Relaxed point defects in Sr2Ga2Ge2O (P63/mmc)

Each is one defect in a periodic cell, named by the atoms that it adds and removes. Nearby atoms may have rearranged, and its site needn't be the most stable one. Unless it was free, the lattice is the bulk crystal's, which may come from another functional.

One Ga vacancy (Ga27Ge28O14Sr28, charge -3), relaxed in r2SCAN+rVV10:
97
Lattice="-8.4742 7.3389 0 -10.5928 -3.6694 0 -2.1186 3.6694 19.2653" pbc="T T T"
Sr -12.663 -0.027 0.148
Sr -4.251 -0.003 0.079
Sr -14.811 3.655 0.083
Sr -10.583 3.687 0.083
Sr -6.366 3.664 0.056
Sr -10.584 -3.601 0.17
Sr -8.535 -0.032 0.152
Ge -14.814 1.176 2.112
Ge -10.593 1.197 2.146
Ge -6.406 1.235 2.095
Ge -2.103 1.235 2.147
Ge -12.691 4.902 2.141
Ge -8.42 4.936 2.128
Ge -8.457 -2.427 2.159
Ga -6.338 -1.244 2.681
Ga -4.226 2.378 2.674
Ga -16.85 2.497 2.674
Ga -12.645 2.457 2.669
Ga -8.518 2.482 2.667
Ga -10.574 6.149 2.679
Sr -12.571 -0.078 4.617
Sr -8.612 -0.072 4.613
Sr -8.438 7.509 4.617
Sr -6.347 3.682 4.743
Sr -4.229 -0.003 4.763
O -12.673 2.422 4.805
O -8.469 2.434 4.808
O -16.933 2.484 4.813
O -4.207 2.455 4.806
Sr -14.792 3.674 4.76
Sr -10.572 3.694 4.762
O -14.855 6.144 4.809
O -10.542 6.168 4.805
O -10.588 -1.211 5.17
Ga -12.679 2.414 6.83
Ga -8.443 2.408 6.83
Ga -4.183 2.466 6.828
Ga -14.832 6.137 6.832
Ga -10.531 6.142 6.83
Ga -6.352 6.137 6.833
Ga -10.57 -1.225 7.046
Ge -14.832 1.23 7.51
Ge -6.332 1.231 7.523
Ge -12.703 4.892 7.477
Ge -8.464 4.873 7.511
Ge -2.151 1.198 7.614
Ge -10.584 1.267 7.615
Ge -16.904 4.868 7.616
Sr -12.716 0 9.568
Sr -8.472 0.002 9.567
Sr -14.797 3.655 9.594
Sr -10.597 3.707 9.594
Sr -6.356 3.671 9.567
Sr -12.739 7.314 9.593
Sr -8.478 7.33 9.568
Ge -12.715 2.443 11.732
Ge -8.474 2.448 11.721
Ge -4.245 2.45 11.721
Ge -19.073 6.117 11.714
Ge -14.84 6.116 11.727
Ge -10.599 6.117 11.729
Ge -6.364 6.112 11.72
Ga -14.861 1.217 12.377
Ga -10.613 1.218 12.372
Ga -6.379 1.22 12.38
Ga -16.978 4.885 12.373
Ga -12.74 4.887 12.377
Ga -8.5 4.885 12.378
Ga -10.619 8.558 12.372
O -10.602 1.205 14.443
O -16.97 4.877 14.445
O -12.731 4.876 14.445
O -10.607 8.549 14.443
Sr -12.725 -0.009 14.466
O -6.366 1.207 14.455
Sr -14.852 3.659 14.469
Sr -10.609 3.658 14.469
Sr -6.373 3.657 14.474
O -8.49 4.873 14.452
O -4.255 4.875 14.451
Sr -16.958 7.327 14.47
Sr -12.724 7.328 14.47
Sr -8.492 7.325 14.468
Ga -10.615 1.214 16.547
Ga -12.738 4.886 16.548
Ga -4.264 4.886 16.55
Ga -16.98 4.889 16.556
Ga -8.501 4.883 16.556
Ga -14.852 8.555 16.561
Ga -10.62 8.553 16.552
Ge -12.715 2.442 17.171
Ge -8.484 2.444 17.193
Ge -19.084 6.119 17.187
Ge -14.834 6.106 17.189
Ge -10.6 6.105 17.187
Ge -6.356 6.122 17.186
Ge -12.706 9.789 17.193

One Ga vacancy (Ga27Ge28O14Sr28, charge -2, atomic moments summing to 0.5 μB), loosely relaxed in r2SCAN+rVV10:
97
Lattice="-8.4742 7.3389 0 -10.5928 -3.6694 0 -2.1186 3.6694 19.2653" pbc="T T T"
Sr -14.809 3.66 0.036
Sr -10.572 3.683 0.021
Sr -6.362 3.673 0.031
Sr -10.6 -3.603 0.105
Sr -12.679 -0.031 0.087
Sr -8.505 -0.017 0.069
Sr -4.234 0.006 0.068
Ge -8.461 -2.406 2.12
Ge -14.829 1.204 2.118
Ge -10.578 1.194 2.112
Ge -6.385 1.228 2.119
Ge -12.677 4.857 2.128
Ge -8.454 4.929 2.125
Ge -2.066 1.273 2.171
Ga -6.341 -1.261 2.721
Ga -12.668 2.409 2.729
Ga -4.224 2.389 2.704
Ga -16.902 2.499 2.722
Ga -8.507 2.458 2.707
Ga -10.596 6.157 2.711
Sr -12.577 -0.093 4.667
Sr -8.573 -0.056 4.674
Sr -8.461 7.504 4.661
Sr -4.237 0.006 4.793
O -12.67 2.409 4.815
O -8.474 2.441 4.811
O -16.949 2.487 4.815
O -4.211 2.458 4.814
Sr -14.795 3.654 4.795
Sr -10.577 3.7 4.787
Sr -6.348 3.682 4.773
O -14.848 6.121 4.812
O -10.559 6.169 4.81
O -10.561 -1.2 5.148
Ga -8.45 2.417 6.85
Ga -4.194 2.467 6.85
Ga -10.544 6.138 6.849
Ga -12.678 2.411 6.854
Ga -14.826 6.12 6.855
Ga -6.36 6.136 6.851
Ga -10.563 -1.221 7.044
Ge -14.838 1.234 7.516
Ge -6.337 1.225 7.52
Ge -12.701 4.884 7.489
Ge -8.468 4.874 7.518
Ge -2.147 1.204 7.606
Ge -10.581 1.264 7.619
Ge -16.905 4.867 7.621
Sr -12.716 0 9.575
Sr -8.471 0.001 9.581
Sr -14.803 3.656 9.613
Sr -10.594 3.698 9.612
Sr -6.357 3.668 9.577
Sr -12.732 7.321 9.598
Sr -8.477 7.333 9.576
Ge -12.715 2.441 11.73
Ge -8.474 2.447 11.718
Ge -4.245 2.45 11.717
Ge -19.073 6.117 11.706
Ge -14.838 6.116 11.724
Ge -10.597 6.119 11.726
Ge -6.365 6.111 11.716
Ga -14.86 1.218 12.374
Ga -10.611 1.217 12.368
Ga -6.378 1.22 12.375
Ga -16.977 4.885 12.365
Ga -12.735 4.888 12.375
Ga -8.497 4.886 12.373
Ga -10.618 8.562 12.367
O -10.598 1.206 14.446
O -16.97 4.877 14.442
O -12.728 4.879 14.448
O -10.606 8.554 14.444
Sr -12.724 -0.004 14.455
O -6.365 1.206 14.455
Sr -14.85 3.661 14.456
Sr -10.608 3.658 14.458
Sr -6.372 3.656 14.459
O -8.488 4.874 14.45
O -4.255 4.877 14.452
Sr -16.958 7.326 14.457
Sr -12.722 7.331 14.457
Sr -8.494 7.327 14.453
Ga -10.609 1.219 16.534
Ga -16.979 4.889 16.535
Ga -12.735 4.888 16.533
Ga -8.495 4.887 16.535
Ga -4.264 4.89 16.533
Ga -14.85 8.555 16.541
Ga -10.615 8.561 16.533
Ge -12.715 2.444 17.155
Ge -8.476 2.45 17.181
Ge -19.081 6.122 17.179
Ge -14.836 6.105 17.177
Ge -10.595 6.111 17.166
Ge -6.359 6.121 17.171
Ge -12.71 9.79 17.176

One interstitial O atom (Ga28Ge28O15Sr28, charge -2), loosely relaxed in r2SCAN+rVV10:
99
Lattice="-8.4742 7.3389 0 -10.5928 -3.6694 0 -2.1186 3.6694 19.2653" pbc="T T T"
Sr -4.222 0.014 -0.001
Sr -6.343 3.646 0.004
Sr -10.585 3.657 0.006
Sr -8.489 -0.018 0.117
Sr -14.835 3.692 0.142
Sr -8.47 7.338 0.144
Ge -14.796 1.186 2.09
Ge -10.667 1.245 2.093
Ge -2.195 1.208 2.099
Ge -6.345 1.262 2.082
Ge -8.438 4.806 2.074
Ge -16.957 4.852 2.138
Ge -12.599 4.931 2.101
Ga -10.744 -1.194 2.669
Ga -6.187 -1.175 2.689
Ga -16.915 2.28 2.663
Ga -8.489 2.376 2.73
Ga -4.242 2.436 2.729
Ga -12.702 2.502 2.746
Ga -10.465 6.1 2.741
O -16.909 4.975 3.98
O -10.739 -1.119 4.774
Sr -8.466 -0.104 4.792
Sr -4.076 0.037 4.808
Sr -12.79 0.1 4.801
O -16.923 2.301 4.774
O -8.503 2.4 4.824
O -12.741 2.545 4.82
O -4.235 2.458 4.841
Sr -6.381 3.576 4.807
Sr -10.575 3.677 4.802
Sr -14.934 3.764 4.77
O -10.461 6.119 4.822
O -14.645 6.247 4.778
Sr -8.312 7.425 4.762
Ga -10.615 -1.19 6.824
Ga -6.323 6.079 6.838
Ga -14.754 6.162 6.829
Ga -8.475 2.412 6.885
Ga -12.714 2.504 6.872
Ga -4.216 2.453 6.906
Ga -10.496 6.123 6.872
Ge -10.627 1.236 7.538
Ge -16.94 4.905 7.489
Ge -12.674 4.93 7.537
Ge -14.817 1.233 7.555
Ge -6.358 1.233 7.563
Ge -2.112 1.222 7.55
Ge -8.446 4.867 7.551
Sr -12.717 0.005 9.624
Sr -8.491 -0.001 9.599
Sr -14.831 3.683 9.596
Sr -10.588 3.668 9.616
Sr -6.345 3.673 9.634
Sr -12.717 7.348 9.63
Sr -8.459 7.333 9.603
Ge -8.483 2.437 11.728
Ge -12.715 2.458 11.72
Ge -4.238 2.45 11.738
Ge -19.077 6.119 11.723
Ge -14.845 6.12 11.731
Ge -10.596 6.116 11.734
Ge -6.363 6.123 11.731
Ga -14.845 1.231 12.378
Ga -10.623 1.222 12.389
Ga -6.382 1.222 12.385
Ga -16.986 4.898 12.386
Ga -12.744 4.895 12.385
Ga -8.502 4.878 12.382
Ga -10.615 8.558 12.384
O -4.232 4.891 14.44
Sr -12.717 -0.019 14.48
O -10.613 1.213 14.46
O -6.375 1.219 14.456
Sr -14.858 3.674 14.469
Sr -10.622 3.658 14.483
Sr -6.358 3.67 14.465
O -16.981 4.892 14.45
O -12.738 4.876 14.462
O -8.492 4.853 14.455
Sr -16.972 7.341 14.482
Sr -12.725 7.33 14.48
Sr -8.491 7.311 14.47
O -10.599 8.539 14.453
Ga -16.995 4.899 16.548
Ga -4.252 4.896 16.532
Ga -10.625 1.216 16.598
Ga -12.75 4.882 16.579
Ga -8.501 4.875 16.561
Ga -14.85 8.567 16.551
Ga -10.605 8.557 16.564
Ge -12.715 2.428 17.217
Ge -8.486 2.429 17.214
Ge -19.077 6.116 17.207
Ge -14.856 6.118 17.185
Ge -10.598 6.095 17.177
Ge -6.36 6.109 17.159
Ge -12.694 9.791 17.173
Sr -14.852 3.656 19.262

One interstitial O atom (Ga28Ge28O15Sr28, charge -1, atomic moments summing to 0.4 μB), loosely relaxed in r2SCAN+rVV10:
99
Lattice="-8.4742 7.3389 0 -10.5928 -3.6694 0 -2.1186 3.6694 19.2653" pbc="T T T"
Sr -6.349 3.654 0.003
Sr -8.49 -0.001 0.116
Sr -14.825 3.675 0.129
Sr -8.473 7.332 0.128
Ge -14.786 1.185 2.079
Ge -2.18 1.199 2.081
Ge -10.659 1.258 2.081
Ge -6.347 1.265 2.084
Ge -8.46 4.811 2.07
Ge -12.615 4.93 2.085
Ge -16.95 4.87 2.202
Ga -10.735 -1.164 2.677
Ga -6.184 -1.15 2.704
Ga -16.915 2.278 2.677
Ga -8.49 2.391 2.749
Ga -4.222 2.443 2.735
Ga -12.706 2.508 2.755
Ga -10.482 6.107 2.753
O -16.908 4.951 4.039
O -10.74 -1.125 4.757
Sr -8.465 -0.106 4.808
Sr -4.08 0.042 4.823
Sr -12.786 0.107 4.815
O -16.922 2.292 4.76
O -8.505 2.398 4.823
O -12.733 2.548 4.816
O -4.224 2.461 4.833
Sr -6.377 3.567 4.818
Sr -10.572 3.681 4.815
Sr -14.924 3.758 4.794
O -10.471 6.122 4.819
O -14.646 6.241 4.779
Sr -8.321 7.418 4.776
Ga -10.616 -1.193 6.825
Ga -6.324 6.078 6.836
Ga -14.754 6.159 6.835
Ga -8.477 2.409 6.888
Ga -12.709 2.506 6.878
Ga -4.213 2.453 6.906
Ga -10.499 6.124 6.877
Ge -14.817 1.23 7.549
Ge -10.627 1.23 7.541
Ge -16.944 4.901 7.491
Ge -12.675 4.929 7.545
Ge -8.445 4.865 7.544
Ge -6.355 1.23 7.558
Ge -2.109 1.221 7.551
Sr -12.718 0.004 9.633
Sr -8.486 -0.004 9.605
Sr -14.832 3.683 9.605
Sr -10.589 3.665 9.625
Sr -6.348 3.67 9.64
Sr -12.716 7.349 9.637
Sr -8.458 7.334 9.611
Ge -8.482 2.437 11.732
Ge -4.241 2.449 11.75
Ge -12.718 2.455 11.731
Ge -19.075 6.119 11.731
Ge -14.844 6.121 11.741
Ge -10.597 6.116 11.745
Ge -6.364 6.122 11.743
Ga -14.849 1.227 12.376
Ga -10.623 1.221 12.382
Ga -6.384 1.221 12.379
Ga -16.984 4.894 12.38
Ga -12.744 4.891 12.38
Ga -8.502 4.873 12.374
Ga -10.615 8.557 12.38
O -8.491 4.849 14.449
O -4.237 4.89 14.447
Sr -12.722 -0.016 14.46
O -10.613 1.208 14.452
O -6.374 1.216 14.456
Sr -14.86 3.672 14.455
Sr -10.622 3.655 14.461
Sr -6.358 3.666 14.453
O -16.985 4.889 14.451
O -12.738 4.876 14.459
Sr -16.969 7.338 14.462
Sr -12.725 7.33 14.465
Sr -8.491 7.307 14.455
O -10.596 8.54 14.454
Ga -16.993 4.897 16.532
Ga -12.744 4.884 16.55
Ga -8.504 4.872 16.534
Ga -4.255 4.893 16.525
Ga -14.855 8.559 16.536
Ga -10.608 8.552 16.542
Ga -10.625 1.215 16.561
Ge -12.71 2.435 17.214
Ge -8.492 2.431 17.211
Ge -19.077 6.125 17.211
Ge -14.853 6.116 17.187
Ge -10.596 6.097 17.185
Ge -6.365 6.114 17.165
Ge -12.701 9.792 17.176
Sr -14.85 3.658 19.259
Sr -6.343 3.684 19.26
Sr -12.709 7.332 19.262

One interstitial Ge atom (Ga28Ge29O14Sr28, charge +2), relaxed in r2SCAN+rVV10:
99
Lattice="-8.4742 7.3389 0 -10.5928 -3.6694 0 -2.1186 3.6694 19.2653" pbc="T T T"
Sr -10.567 -3.645 0.036
Sr -12.693 0.013 0.016
Sr -8.458 0.004 0.043
Sr -10.579 3.676 0.045
Sr -6.336 3.677 0.034
Sr -4.226 0.017 0.055
Sr -14.795 3.69 0.056
Ge -8.458 -2.43 2.122
Ge -14.806 1.225 2.105
Ge -10.577 1.223 2.108
Ge -6.337 1.24 2.105
Ge -2.095 1.24 2.125
Ge -12.685 4.908 2.119
Ge -8.456 4.912 2.104
Ga -6.315 -1.197 2.735
Ga -16.908 2.461 2.732
Ga -12.671 2.452 2.732
Ga -8.441 2.464 2.729
Ga -4.199 2.459 2.743
Ga -10.548 6.138 2.744
Ga -10.559 -1.209 2.751
Sr -12.694 0.014 4.802
Sr -8.468 0.024 4.784
Sr -4.208 0.017 4.798
O -16.915 2.472 4.795
O -12.69 2.46 4.793
O -8.454 2.481 4.781
O -4.209 2.461 4.834
Sr -14.801 3.692 4.766
Sr -10.575 3.694 4.773
Sr -6.329 3.689 4.773
O -14.811 6.153 4.803
O -10.558 6.155 4.844
Sr -8.437 7.357 4.807
O -10.588 -1.211 4.874
Ga -16.9 2.465 6.835
Ga -12.681 2.457 6.823
Ga -8.444 2.477 6.823
Ga -14.802 6.131 6.817
Ga -10.538 -1.191 6.916
Ga -4.249 2.479 6.887
Ga -10.547 6.088 6.886
Ge -6.4 1.246 7.497
Ge -2.143 1.221 7.489
Ge -14.839 1.254 7.507
Ge -10.555 1.284 7.496
Ge -16.891 4.911 7.513
Ge -12.703 4.855 7.478
Ge -8.425 4.878 7.506
Sr -12.66 0.346 9.518
Sr -13.051 7.146 9.458
Sr -8.148 7.198 9.548
Sr -8.526 0.011 9.632
Sr -14.808 3.671 9.637
Sr -10.54 3.742 9.629
Sr -6.305 3.631 9.659
Ge -10.61 8.554 10.212
Ge -8.472 2.473 11.704
Ge -14.87 6.118 11.745
Ge -4.115 2.385 11.759
Ge -12.642 2.509 11.762
Ge -19.068 6.091 11.795
Ge -6.28 6.091 11.753
Ge -10.595 6.22 11.802
Ga -14.761 1.243 12.375
Ga -10.577 1.235 12.41
Ga -6.366 1.216 12.383
Ga -16.938 4.856 12.437
Ga -12.742 4.942 12.387
Ga -8.462 4.907 12.357
Ga -10.541 8.589 12.759
O -6.315 1.259 14.417
O -4.215 4.843 14.404
O -12.695 4.92 14.423
O -8.513 4.908 14.383
O -10.544 1.199 14.453
Sr -14.804 3.658 14.498
Sr -10.599 3.659 14.481
Sr -6.374 3.699 14.467
O -16.927 4.892 14.469
Sr -16.903 7.34 14.508
Sr -12.671 0.047 14.587
Sr -12.719 7.345 14.574
Sr -8.42 7.324 14.588
O -10.565 8.571 14.677
Ga -4.254 4.889 16.549
Ga -10.565 1.232 16.584
Ga -16.929 4.909 16.589
Ga -12.712 4.896 16.559
Ga -8.497 4.89 16.558
Ga -14.826 8.594 16.568
Ga -10.586 8.577 16.688
Ge -12.696 2.457 17.156
Ge -8.446 2.468 17.174
Ge -4.234 2.477 17.228
Ge -19.019 6.141 17.239
Ge -14.8 6.141 17.18
Ge -10.578 6.103 17.218
Ge -6.346 6.115 17.161

One interstitial Ge atom (Ga28Ge29O14Sr28, charge +4), loosely relaxed in r2SCAN+rVV10:
99
Lattice="-8.4742 7.3389 0 -10.5928 -3.6694 0 -2.1186 3.6694 19.2653" pbc="T T T"
Sr -12.693 0.012 0.024
Sr -10.569 -3.65 0.051
Sr -8.458 -0.004 0.082
Sr -4.235 0.025 0.065
Sr -14.795 3.684 0.093
Sr -10.58 3.674 0.065
Sr -6.336 3.679 0.06
Ge -8.463 -2.436 2.14
Ge -14.793 1.217 2.135
Ge -10.573 1.221 2.129
Ge -6.322 1.245 2.133
Ge -2.09 1.243 2.14
Ge -12.675 4.92 2.136
Ge -8.458 4.915 2.124
Ga -6.316 -1.199 2.746
Ga -16.902 2.451 2.742
Ga -12.654 2.465 2.747
Ga -8.434 2.469 2.747
Ga -10.539 6.155 2.747
Ga -10.561 -1.21 2.77
Ga -4.177 2.453 2.763
Sr -12.681 0.044 4.812
Sr -8.471 0.02 4.789
Sr -4.217 0.004 4.806
O -16.899 2.454 4.817
O -12.661 2.491 4.819
O -8.446 2.48 4.797
Sr -14.793 3.692 4.766
Sr -10.551 3.734 4.787
Sr -6.293 3.664 4.792
O -14.819 6.145 4.813
Sr -8.411 7.355 4.811
O -10.613 -1.221 4.927
O -4.146 2.43 4.931
O -10.545 6.215 4.927
Ga -16.895 2.455 6.824
Ga -12.665 2.475 6.824
Ga -8.428 2.47 6.822
Ga -14.792 6.132 6.821
Ga -10.502 -1.172 6.938
Ga -4.236 2.483 6.938
Ga -10.535 6.085 6.932
Ge -6.385 1.238 7.504
Ge -14.834 1.263 7.511
Ge -10.538 1.286 7.509
Ge -16.878 4.919 7.513
Ge -12.693 4.869 7.503
Ge -8.415 4.86 7.509
Ge -2.088 1.239 7.626
Sr -12.682 0.412 9.472
Sr -8.1 7.146 9.484
Sr -13.05 7.158 9.463
Sr -8.517 0.021 9.611
Sr -6.301 3.619 9.617
Sr -14.812 3.685 9.599
Sr -10.529 3.745 9.604
Ge -10.572 8.57 10.266
Ge -8.46 2.467 11.652
Ge -12.647 2.557 11.699
Ge -14.915 6.128 11.711
Ge -6.27 6.056 11.711
Ge -4.035 2.369 11.764
Ge -19.218 6.011 11.774
Ge -10.589 6.311 11.75
Ga -10.614 1.246 12.337
Ga -6.367 1.212 12.334
Ga -8.445 4.903 12.335
Ga -14.731 1.271 12.36
Ga -16.972 4.807 12.357
Ga -12.795 4.964 12.362
Ga -10.6 8.55 12.842
O -10.556 1.123 14.325
O -6.29 1.303 14.322
O -8.575 4.912 14.322
O -4.223 4.834 14.352
O -16.989 4.915 14.351
O -12.671 4.921 14.353
Sr -10.615 3.604 14.47
Sr -14.825 3.676 14.482
Sr -6.4 3.721 14.473
Sr -16.87 7.362 14.471
Sr -12.689 0.033 14.604
Sr -12.764 7.329 14.614
Sr -8.435 7.309 14.609
O -10.593 8.543 14.726
Ga -10.57 1.202 16.587
Ga -16.947 4.922 16.56
Ga -12.705 4.882 16.583
Ga -8.521 4.883 16.579
Ga -4.264 4.89 16.552
Ga -14.832 8.607 16.611
Ga -10.604 8.565 16.724
Ge -12.692 2.443 17.126
Ge -8.465 2.457 17.144
Ge -14.813 6.137 17.142
Ge -6.357 6.126 17.122
Ge -4.246 2.487 17.24
Ge -19.019 6.136 17.234
Ge -10.588 6.091 17.246

One interstitial Ge atom (Ga28Ge29O14Sr28, charge -2), loosely relaxed in r2SCAN+rVV10:
99
Lattice="-8.4742 7.3389 0 -10.5928 -3.6694 0 -2.1186 3.6694 19.2653" pbc="T T T"
Sr -12.669 -0.032 0.014
Sr -4.309 -0.011 0.012
Sr -6.365 3.735 0.012
Ge -8.594 -2.492 0.757
Ge -10.55 1.231 2.102
Ge -6.366 1.23 2.1
Ge -2.117 1.214 2.104
Ge -14.833 1.255 2.072
Ge -12.704 4.87 2.113
Ge -8.519 4.921 2.11
Ga -10.413 -1.332 2.198
Ga -16.969 2.643 2.223
Ga -6.41 -1.274 2.493
Ga -12.693 2.428 2.807
Ga -8.433 2.458 2.82
Ga -4.223 2.477 2.799
Ga -10.589 6.152 2.82
Ge -16.896 4.917 3.226
Sr -12.551 -0.086 4.835
O -12.674 2.408 4.848
O -4.216 2.499 4.842
Sr -6.323 3.853 4.839
Sr -4.327 -0.005 4.885
O -8.427 2.515 4.862
Sr -10.581 3.69 4.903
O -10.62 6.152 4.873
Sr -8.464 0.004 5.002
Sr -14.833 3.664 5.004
Sr -8.43 7.379 4.983
O -14.814 6.127 5.237
O -10.536 -1.22 5.296
O -16.937 2.5 5.301
Ga -4.209 2.48 6.935
Ga -12.666 2.42 6.968
Ga -8.422 2.492 6.967
Ga -10.593 6.138 6.969
Ga -14.801 6.119 7.138
Ga -10.556 -1.219 7.18
Ga -6.334 6.14 7.183
Ge -14.775 1.202 7.678
Ge -2.164 1.218 7.664
Ge -10.562 1.29 7.668
Ge -6.335 1.289 7.651
Ge -12.666 4.858 7.663
Ge -8.524 4.887 7.668
Ge -16.931 4.904 7.889
Sr -12.685 -0.018 9.668
Sr -8.467 0.044 9.67
Sr -14.804 3.652 9.672
Sr -10.596 3.683 9.733
Sr -6.364 3.701 9.653
Sr -12.736 7.332 9.652
Sr -8.511 7.339 9.659
Ge -4.265 2.448 11.724
Ge -19.075 6.125 11.74
Ge -14.832 6.109 11.717
Ge -10.603 6.138 11.749
Ge -6.375 6.111 11.714
Ge -12.729 2.433 11.764
Ge -8.484 2.457 11.753
Ga -16.972 4.877 12.335
Ga -10.621 1.222 12.378
Ga -6.401 1.203 12.355
Ga -12.729 4.892 12.368
Ga -8.506 4.905 12.374
Ga -4.291 4.879 12.363
Ga -10.636 8.583 12.367
Sr -12.741 0.033 14.433
O -10.611 1.213 14.445
O -6.409 1.163 14.392
Sr -6.405 3.628 14.408
Sr -14.835 3.653 14.407
Sr -10.598 3.652 14.441
O -16.953 4.844 14.393
O -12.713 4.89 14.411
O -8.489 4.905 14.432
O -4.308 4.869 14.421
Sr -17.007 7.295 14.42
Sr -12.74 7.336 14.403
Sr -8.507 7.355 14.412
O -10.637 8.584 14.415
Ga -14.905 8.531 16.443
Ga -16.987 4.859 16.477
Ga -12.737 4.877 16.458
Ga -8.489 4.901 16.486
Ga -4.314 4.9 16.472
Ga -10.637 8.58 16.453
Ga -10.628 1.218 16.552
Ge -4.344 2.408 17.047
Ge -12.763 2.454 17.079
Ge -8.467 2.461 17.126
Ge -19.075 6.085 17.087
Ge -14.819 6.078 17.083
Ge -10.601 6.168 17.081
Ge -6.377 6.123 17.174
Sr -2.41 3.523 19.034
Sr -10.6 3.88 19.096
Sr -16.782 7.245 19.121
Sr -12.738 7.332 19.246

One interstitial Ge atom (Ga28Ge29O14Sr28, charge +3, atomic moments summing to 0.5 μB), loosely relaxed in r2SCAN+rVV10:
99
Lattice="-8.4742 7.3389 0 -10.5928 -3.6694 0 -2.1186 3.6694 19.2653" pbc="T T T"
Sr -10.568 -3.648 0.043
Sr -12.694 0.012 0.02
Sr -6.335 3.68 0.047
Sr -8.459 0 0.062
Sr -4.229 0.021 0.06
Sr -14.796 3.687 0.073
Sr -10.579 3.676 0.054
Ge -8.458 -2.432 2.129
Ge -14.799 1.224 2.121
Ge -10.573 1.224 2.12
Ge -6.329 1.243 2.12
Ge -2.091 1.242 2.129
Ge -12.679 4.915 2.127
Ge -8.456 4.914 2.113
Ga -6.314 -1.197 2.741
Ga -16.905 2.457 2.738
Ga -12.661 2.46 2.74
Ga -8.436 2.468 2.738
Ga -4.187 2.457 2.748
Ga -10.542 6.147 2.746
Ga -10.558 -1.209 2.757
Sr -12.685 0.03 4.805
Sr -8.465 0.023 4.784
Sr -4.211 0.011 4.799
O -16.907 2.464 4.808
O -12.675 2.476 4.806
O -8.447 2.48 4.789
Sr -14.796 3.693 4.766
Sr -10.56 3.713 4.778
Sr -6.311 3.678 4.779
O -14.812 6.149 4.807
Sr -8.422 7.358 4.808
O -10.595 -1.213 4.893
O -4.178 2.447 4.873
O -10.55 6.183 4.877
Ga -16.897 2.461 6.83
Ga -12.672 2.467 6.824
Ga -8.434 2.472 6.823
Ga -14.795 6.131 6.819
Ga -10.516 -1.18 6.92
Ga -4.242 2.48 6.903
Ga -10.54 6.086 6.901
Ge -6.39 1.242 7.499
Ge -2.111 1.231 7.542
Ge -14.837 1.257 7.506
Ge -10.545 1.285 7.503
Ge -16.882 4.917 7.511
Ge -12.697 4.864 7.491
Ge -8.42 4.868 7.505
Sr -12.674 0.381 9.495
Sr -13.044 7.155 9.467
Sr -8.126 7.169 9.51
Sr -8.524 0.016 9.625
Sr -6.302 3.621 9.638
Sr -14.806 3.68 9.619
Sr -10.535 3.743 9.617
Ge -10.584 8.563 10.244
Ge -12.645 2.536 11.73
Ge -8.467 2.467 11.681
Ge -14.893 6.125 11.731
Ge -6.276 6.07 11.73
Ge -4.08 2.381 11.771
Ge -19.148 6.053 11.792
Ge -10.592 6.262 11.784
Ga -8.456 4.902 12.348
Ga -10.6 1.243 12.38
Ga -6.368 1.216 12.368
Ga -14.744 1.259 12.373
Ga -16.958 4.827 12.392
Ga -12.769 4.954 12.381
Ga -10.577 8.566 12.805
O -10.553 1.161 14.393
O -6.308 1.28 14.378
O -4.22 4.842 14.381
O -16.961 4.9 14.408
O -12.684 4.919 14.395
O -8.542 4.907 14.352
Sr -10.606 3.632 14.478
Sr -14.817 3.666 14.49
Sr -6.387 3.71 14.473
Sr -16.89 7.349 14.487
Sr -12.684 0.039 14.596
Sr -12.744 7.338 14.599
Sr -8.434 7.313 14.598
O -10.582 8.556 14.706
Ga -10.57 1.215 16.584
Ga -16.94 4.915 16.564
Ga -12.708 4.888 16.564
Ga -8.51 4.884 16.576
Ga -4.26 4.891 16.553
Ga -14.831 8.598 16.59
Ga -10.595 8.572 16.709
Ge -12.694 2.45 17.143
Ge -6.353 6.122 17.142
Ge -8.458 2.46 17.163
Ge -4.241 2.481 17.235
Ge -19.019 6.138 17.236
Ge -14.807 6.136 17.16
Ge -10.585 6.097 17.232
